Relaxed structures: InOBr on WSSe

In the stack, the two sheets are strained by up to about 3% to share a cell.

The stack (Br14In14O14S11Se11W11), relaxed in r2SCAN+rVV10:
75
Lattice="8.7327 0 0 0.6797 11.6327 0 0 0 26.6645" pbc="T T F"
S 1.871 0.354 7.012
S 7.489 1.409 7.012
S 4.375 2.467 7.013
S 1.262 3.524 7.013
S 6.881 4.581 7.012
S 3.767 5.638 7.012
S 0.654 6.695 7.008
S 6.272 7.752 7.008
S 3.16 8.812 7.006
S 8.778 9.871 7.007
S 5.665 10.928 7.007
W 0.005 0.003 8.531
W 5.622 1.059 8.533
W 2.509 2.117 8.534
W 8.129 3.173 8.533
W 5.015 4.232 8.533
W 1.902 5.29 8.533
W 7.52 6.348 8.531
W 4.406 7.404 8.529
W 1.292 8.46 8.524
W 6.911 9.517 8.525
W 3.798 10.577 8.527
Se 1.873 0.349 10.225
Se 7.489 1.407 10.228
Se 4.375 2.467 10.228
Se 1.262 3.526 10.225
Se 6.884 4.586 10.222
Se 3.771 5.642 10.224
Se 0.656 6.699 10.223
Se 6.272 7.757 10.223
Se 3.155 8.814 10.213
Se 8.777 9.866 10.209
Se 5.665 10.921 10.216
Br 4.674 0.175 13.743
Br 1.03 1.833 13.737
Br 6.116 3.492 13.739
Br 2.469 5.154 13.738
Br 7.561 6.815 13.737
Br 3.92 8.477 13.744
Br 9.004 10.143 13.749
In 0.31 0.17 15.7
In 5.396 1.833 15.698
In 1.751 3.493 15.697
In 6.839 5.156 15.697
In 3.194 6.817 15.7
In 8.281 8.479 15.7
In 4.635 10.141 15.7
O 7.219 1.002 16.38
O 3.573 2.663 16.38
O 8.662 4.325 16.38
O 5.016 5.985 16.38
O 1.371 7.649 16.38
O 6.458 9.309 16.38
O 2.813 10.971 16.38
O 4.677 0.17 17.04
O 1.031 1.831 17.039
O 6.118 3.494 17.04
O 2.472 5.156 17.04
O 7.559 6.818 17.038
O 3.914 8.478 17.042
O 9.001 10.142 17.042
In 2.854 1.002 17.724
In 7.941 2.662 17.725
In 4.295 4.324 17.726
In 0.649 5.984 17.724
In 5.737 7.648 17.726
In 2.091 9.311 17.726
In 7.179 10.972 17.726
Br 7.22 1.001 19.677
Br 3.574 2.663 19.677
Br 8.662 4.324 19.677
Br 5.016 5.986 19.676
Br 1.37 7.647 19.675
Br 6.458 9.31 19.676
Br 2.813 10.972 19.675
